Relaxed crystal structures

Sc20O19 (I4/m), relaxed in r2SCAN+rVV10:
{"group": "I4/m", "cell": {"a": 9.926, "c": 8.872}, "sites": [["Sc", "4c", 0, 0.5, 0], ["Sc", "4e", 0, 0, 0.2528], ["Sc", "8h", 0.1017, 0.198, 0], ["Sc", "8h", 0.3021, 0.6003, 0], ["Sc", "16i", 0.0987, 0.7052, 0.2524], ["O", "2a", 0, 0, 0], ["O", "4d", 0, 0.5, 0.25], ["O", "8h", 0.098, 0.6995, 0], ["O", "8h", 0.1947, 0.399, 0], ["O", "16i", 0.1016, 0.2053, 0.2464]]}

Sc6O5F8 (Cm), relaxed in r2SCAN+rVV10:
{"group": "Cm", "cell": {"a": 15.79, "b": 3.987, "c": 9.879, "beta": 98.42}, "sites": [["Sc", "2a", 0.118, 0, 0.097], ["Sc", "2a", 0.8774, 0, 0.8945], ["Sc", "2a", 0.1761, 0, 0.4303], ["Sc", "2a", 0.8247, 0, 0.5708], ["Sc", "2a", 0.2353, 0, 0.7611], ["Sc", "2a", 0.7734, 0, 0.2442], ["O", "2a", 0.2331, 0, 0.2333], ["O", "2a", 0.7626, 0, 0.7451], ["O", "2a", 0.2908, 0, 0.5678], ["O", "2a", 0.7093, 0, 0.4151], ["O", "2a", 0.3493, 0, 0.882], ["F", "2a", 0.6425, 0, 0.1078], ["F", "2a", -0.001, 0, 0.0024], ["F", "2a", 0.0717, 0, 0.2774], ["F", "2a", 0.929, 0, 0.7129], ["F", "2a", 0.127, 0, 0.6048], ["F", "2a", 0.8754, 0, 0.3875], ["F", "2a", 0.1628, 0, 0.9184], ["F", "2a", 0.8286, 0, 0.0778]]}

ScOF (R-3m), relaxed in r2SCAN+rVV10:
{"group": "R-3m", "cell": {"a": 3.543, "c": 17.746}, "sites": [["Sc", "6c", 0, 0, 0.2403], ["O", "6c", 0, 0, 0.1218], ["F", "6c", 0, 0, 0.3703]]}

CsSc3O5 (P-6m2), relaxed in r2SCAN+rVV10:
{"group": "P-6m2", "cell": {"a": 3.369, "c": 12.743}, "sites": [["Cs", "1a", 0, 0, 0], ["Sc", "1b", 0, 0, 0.5], ["Sc", "2h", "1/3", "2/3", 0.2608], ["O", "1d", "1/3", "2/3", 0.5], ["O", "2g", 0, 0, 0.3357], ["O", "2i", "2/3", "1/3", 0.1791]]}

Cs2Sc4O7 (C2/m), relaxed in r2SCAN+rVV10:
{"group": "C2/m", "cell": {"a": 12.995, "b": 3.249, "c": 9.878, "beta": 109.72}, "sites": [["Cs", "4i", 0.3521, 0, 0.4167], ["Sc", "4i", 0.5113, 0, 0.1903], ["Sc", "4i", 0.1749, 0, 0.0673], ["O", "2a", 0, 0, 0], ["O", "4i", 0.0158, 0, 0.3123], ["O", "4i", 0.6728, 0, 0.1998], ["O", "4i", 0.3393, 0, 0.0827]]}

CsSc3O5 (Pmmm), no spin, relaxed in r2SCAN+rVV10:
{"group": "Pmmm", "cell": {"a": 4.124, "b": 3.248, "c": 9.773}, "sites": [["Cs", "1h", 0.5, 0.5, 0.5], ["Sc", "1b", 0.5, 0, 0], ["Sc", "2r", 0, 0.5, 0.1948], ["O", "1a", 0, 0, 0], ["O", "2t", 0.5, 0.5, 0.1392], ["O", "2q", 0, 0, 0.3085]]}

CsSc3O5 (C2/m), relaxed in r2SCAN+rVV10:
{"group": "C2/m", "cell": {"a": 19.83, "b": 3.242, "c": 9.037, "beta": 108.03}, "sites": [["Cs", "4i", 0.4674, 0, 0.1992], ["Sc", "4i", 0.3564, 0, 0.7971], ["Sc", "4i", 0.8192, 0, 0.4722], ["Sc", "4i", 0.2806, 0, 0.1568], ["O", "4i", 0.7642, 0, 0.6507], ["O", "4i", 0.9125, 0, 0.8825], ["O", "4i", 0.3726, 0, 0.5799], ["O", "4i", 0.8417, 0, 0.2671], ["O", "4i", 0.2918, 0, 0.9389]]}

Cs2Sc4O7 (Cmc21), relaxed in r2SCAN+rVV10:
{"group": "Cmc2_1", "cell": {"a": 3.255, "b": 12.961, "c": 18.9}, "sites": [["Cs", "4a", 0, 0.1163, 0.204], ["Cs", "4a", 0, 0.6305, 0.7961], ["Sc", "4a", 0, 0.3373, 0.0975], ["Sc", "4a", 0, 0.4129, 0.9082], ["Sc", "4a", 0, 0.0322, 0.0346], ["Sc", "4a", 0, 0.7179, 0.9694], ["O", "4a", 0, 0.8748, 0.0028], ["O", "4a", 0, 0.8106, 0.1579], ["O", "4a", 0, 0.9428, 0.8501], ["O", "4a", 0, 0.4965, 0.1006], ["O", "4a", 0, 0.2532, 0.9037], ["O", "4a", 0, 0.1935, 0.0432], ["O", "4a", 0, 0.557, 0.962]]}

Cs2Sc4O7 (P21/c), relaxed in r2SCAN+rVV10:
{"group": "P2_1/c", "cell": {"a": 3.254, "b": 18.82, "c": 6.7, "beta": 104.25}, "sites": [["Cs", "4e", 0.3066, 0.2049, 0.4863], ["Sc", "4e", 0.4586, 0.0949, 0.925], ["Sc", "4e", 0.1571, 0.0326, 0.3144], ["O", "2a", 0, 0, 0], ["O", "4e", 0.9296, 0.1546, 0.8704], ["O", "4e", 0.6245, 0.0984, 0.2432], ["O", "4e", 0.3171, 0.0411, 0.6363]]}

Tl2Sc4O7 (C2/m), relaxed in r2SCAN+rVV10:
{"group": "C2/m", "cell": {"a": 13.087, "b": 3.166, "c": 9.071, "beta": 105.07}, "sites": [["Tl", "4i", 0.3621, 0, 0.4567], ["Sc", "4i", 0.4941, 0, 0.189], ["Sc", "4i", 0.1775, 0, 0.0864], ["O", "2a", 0, 0, 0], ["O", "4i", -0.0078, 0, 0.3274], ["O", "4i", 0.6568, 0, 0.2182], ["O", "4i", 0.3335, 0, 0.0805]]}

Fr2Sc4O7 (P21/c), relaxed in r2SCAN+rVV10:
{"group": "P2_1/c", "cell": {"a": 3.297, "b": 19.265, "c": 6.692, "beta": 104.58}, "sites": [["Fr", "4e", 0.284, 0.2024, 0.4783], ["Sc", "4e", 0.4594, 0.0937, 0.9252], ["Sc", "4e", 0.1566, 0.0309, 0.3131], ["O", "2a", 0, 0, 0], ["O", "4e", 0.9312, 0.1513, 0.8727], ["O", "4e", 0.6244, 0.0951, 0.2433], ["O", "4e", 0.317, 0.0404, 0.6362]]}

Cs2Sc4O7 (P21/c), relaxed in r2SCAN:
{"group": "P2_1/c", "cell": {"a": 3.265, "b": 19.01, "c": 6.71, "beta": 104.28}, "sites": [["Cs", "4e", 0.2963, 0.2036, 0.4832], ["Sc", "4e", 0.4592, 0.0947, 0.9247], ["Sc", "4e", 0.1567, 0.032, 0.3137], ["O", "2a", 0, 0, 0], ["O", "4e", 0.9304, 0.1539, 0.8704], ["O", "4e", 0.6239, 0.0974, 0.2427], ["O", "4e", 0.3172, 0.0408, 0.6363]]}

Cs2Sc4O7 (P-31m), relaxed in r2SCAN+rVV10:
{"group": "P-31m", "cell": {"a": 5.579, "c": 7.305}, "sites": [["Cs", "2c", "1/3", "2/3", 0], ["Sc", "2d", "1/3", "2/3", 0.5], ["Sc", "2e", 0, 0, 0.2731], ["O", "1a", 0, 0, 0], ["O", "6k", 0.3474, 0, 0.3443]]}

Cs2Sc4O7 (C2/m), relaxed in r2SCAN+rVV10:
{"group": "C2/m", "cell": {"a": 20.92, "b": 3.263, "c": 14.249, "beta": 123.73}, "sites": [["Cs", "4i", 0.4315, 0, 0.5405], ["Cs", "4i", 0.98, 0, 0.8425], ["Sc", "4i", 0.3534, 0, 0.2438], ["Sc", "4i", 0.8248, 0, 0.0237], ["Sc", "4i", 0.3044, 0, 0.818], ["Sc", "4i", 0.7693, 0, 0.6053], ["O", "4i", 0.7573, 0, 0.0958], ["O", "4i", 0.9118, 0, 0.3301], ["O", "4i", 0.3812, 0, 0.123], ["O", "4i", 0.8678, 0, 0.9262], ["O", "4i", 0.3404, 0, 0.713], ["O", "4i", 0.8012, 0, 0.4932], ["O", "4i", 0.2696, 0, 0.2796]]}
